Relaxed surfaces of LiCaNi2P2 (P-3m1)

Miller indices refer to the conventional cell with roughly a = 3.9 Å, c = 6.6 Å. A slab's termination, or an adsorbate's site, needn't be the most stable one. Unless it was free, the lattice is the bulk crystal's, which may come from another functional.

A (01-12) slab (5 Ca, 5 Li, 10 Ni and 10 P atoms), relaxed in r2SCAN+rVV10:
30
Lattice="3.8759 0 0 0 9.36 0 0 0 25.571" pbc="T T F"
P 1.938 4.527 7.644
Li 1.938 7.014 7.603
Ca 0 2.379 8.084
Ni 0 5.314 8.19
P 1.938 0.225 8.547
Ni 0 8.586 8.498
P 0 6.827 9.745
Ni 1.938 7.98 10.155
Ni 1.938 1.461 10.487
Ca 1.938 4.707 10.497
Li 0 0.023 10.601
P 0 2.519 11.055
P 1.938 9.21 12.161
Ni 0 0.927 12.751
Li 1.938 2.407 12.786
Ni 0 3.888 12.82
Ca 0 7.087 12.786
P 1.938 4.965 13.41
P 0 2.296 14.516
Li 0 4.792 14.97
Ca 1.938 0.108 15.074
Ni 1.938 3.354 15.084
Ni 1.938 6.195 15.416
P 0 7.348 15.827
P 1.938 4.59 17.024
Ni 0 5.589 17.073
Ni 0 8.86 17.381
Ca 0 2.436 17.487
P 1.938 0.288 17.927
Li 1.938 7.161 17.968

A (01-11) slab (10 Ca, 10 Li, 20 Ni and 20 P atoms), relaxed in r2SCAN+rVV10:
60
Lattice="7.5871 0 0 1.98 7.4946 0 0 0 29.9429" pbc="T T F"
Li 2.009 7.491 7.346
Ni 1.78 1.543 8.407
Ni 2.771 5.277 8.401
P 3.166 3.176 8.811
P 4.14 6.925 8.763
Ca 5.793 4.489 8.966
Ca 4.76 0.745 9.061
P 7.348 2.031 9.085
P 8.361 5.85 9.083
Ni 1.168 3.702 9.644
Ni 2.197 7.44 9.863
Li 1.901 1.529 10.641
Li 2.884 5.228 10.633
Ni 3.801 3.009 10.999
Ni 4.778 6.754 10.972
P 4.088 0.916 11.877
P 5.096 4.678 11.853
Ca 6.755 2.23 11.961
Ca 7.745 5.969 11.961
P 1.817 3.531 12.096
P 2.825 7.271 12.106
Ni 2.089 1.458 12.977
Ni 3.088 5.193 12.969
Li 3.946 2.967 13.474
Li 4.939 6.712 13.467
Ni 4.798 0.738 14.008
Ni 5.794 4.482 13.994
P 6.103 2.4 14.85
P 7.079 6.144 14.851
Ca 1.157 3.708 14.974
Ca 2.146 7.446 14.969
P 2.807 1.259 15.093
P 3.811 5.01 15.092
Ni 4.112 2.921 15.935
Ni 5.096 6.672 15.949
Li 4.963 0.692 16.469
Li 5.951 4.442 16.476
Ni 6.821 2.201 16.966
Ni 7.802 5.961 16.973
P 7.093 0.129 17.847
P 8.065 3.883 17.836
Ca 2.155 1.43 17.982
Ca 3.145 5.185 17.982
P 4.821 2.743 18.066
P 5.794 6.476 18.09
Ni 5.109 0.651 18.943
Ni 6.112 4.4 18.971
Li 7.009 2.13 19.302
Li 8.005 5.926 19.309
Ni 1.106 3.714 20.08
Ni 2.134 7.452 20.299
P 1.562 1.629 20.858
Ca 4.15 2.914 20.881
P 2.529 5.304 20.86
Ca 5.097 6.665 20.977
P 5.744 0.484 21.131
P 6.75 4.229 21.18
Ni 7.13 2.117 21.536
Ni 8.119 5.877 21.542
Li 1.294 3.663 22.596

A (0001) slab (4 Ca, 4 Li, 8 Ni and 8 P atoms), relaxed in r2SCAN+rVV10:
24
Lattice="3.8759 0 0 0 6.7132 0 0 0 28.0649" pbc="T T F"
Li 0 6.674 7.372
P 1.938 1.089 8.65
Ni 0 2.274 8.622
Ni 1.938 5.557 8.718
P 0 4.51 8.771
Ca 0 0.026 10.715
Ca 1.938 3.327 10.691
P 0 2.237 12.696
P 1.938 5.591 12.705
Ni 1.938 1.116 13.073
Ni 0 4.474 13.059
Li 1.938 3.359 14.027
Li 0 6.711 14.037
Ni 0 2.241 14.992
Ni 1.938 5.596 15.006
P 1.938 1.119 15.369
P 0 4.479 15.36
Ca 0 0.029 17.374
Ca 1.938 3.33 17.35
Ni 0 4.513 19.347
P 1.938 5.56 19.294
Ni 1.938 1.083 19.443
P 0 2.268 19.415
Li 1.938 3.396 20.693

A (01-13) slab (12 Ca, 12 Li, 24 Ni and 24 P atoms), relaxed in r2SCAN+rVV10:
72
Lattice="3.8759 0 0 0 23.9952 0 0 0 25.9688" pbc="T T F"
Ca 0 1.669 7.591
Li 0 9.155 7.941
Li 1.938 21.05 7.912
P 1.938 23.771 8.276
P 0 11.862 8.45
P 1.938 18.613 8.447
P 0 6.709 8.475
Ni 1.938 10.848 8.534
Ni 0 22.763 8.465
Ni 0 19.514 8.821
Ni 1.938 7.611 8.853
Ca 0 16.581 9.277
Ca 1.938 4.722 9.369
Ni 1.938 1.478 9.952
P 1.938 9.386 10.107
Ni 0 13.433 10.061
P 0 21.31 10.051
Ni 1.938 22.537 10.206
Li 0 0.036 10.324
P 0 2.653 10.265
Ni 0 10.593 10.31
P 1.938 14.586 10.309
Li 1.938 12.073 10.38
Ca 1.938 19.4 11.191
Ca 0 7.454 11.259
Ni 0 4.283 11.847
Ni 1.938 16.263 11.815
P 1.938 0.179 11.905
Li 1.938 2.825 12.033
P 0 12.198 11.985
Li 0 14.829 12.081
Ni 0 1.376 12.215
P 1.938 5.431 12.211
P 0 17.383 12.181
Ni 1.938 13.379 12.305
Ca 0 22.219 12.927
Ca 1.938 10.228 13.042
Ni 0 19.068 13.664
P 0 3.021 13.758
Ni 1.938 7.075 13.754
P 1.938 15.064 13.788
Li 0 5.627 13.936
Li 1.938 17.618 13.887
P 1.938 20.248 13.984
Ni 1.938 4.169 14.122
P 0 8.273 14.064
Ni 0 16.184 14.154
Ca 1.938 0.997 14.71
Ca 0 13.047 14.778
Li 1.938 8.415 15.645
Li 0 20.374 15.589
P 1.938 5.799 15.704
P 0 17.861 15.66
Ni 1.938 21.854 15.659
Ni 0 9.91 15.763
P 1.938 11.137 15.918
Ni 1.938 19.014 15.908
P 0 23.061 15.862
Ni 0 6.973 16.016
Ca 0 3.73 16.599
Ca 1.938 15.866 16.691
Ni 0 0.841 17.116
Ni 1.938 12.933 17.148
Ni 0 21.599 17.434
P 1.938 1.743 17.494
Ni 1.938 9.684 17.504
P 0 13.834 17.522
P 1.938 20.585 17.519
P 0 8.676 17.692
Li 1.938 23.292 18.028
Li 0 11.397 18.057
Ca 1.938 6.783 18.377
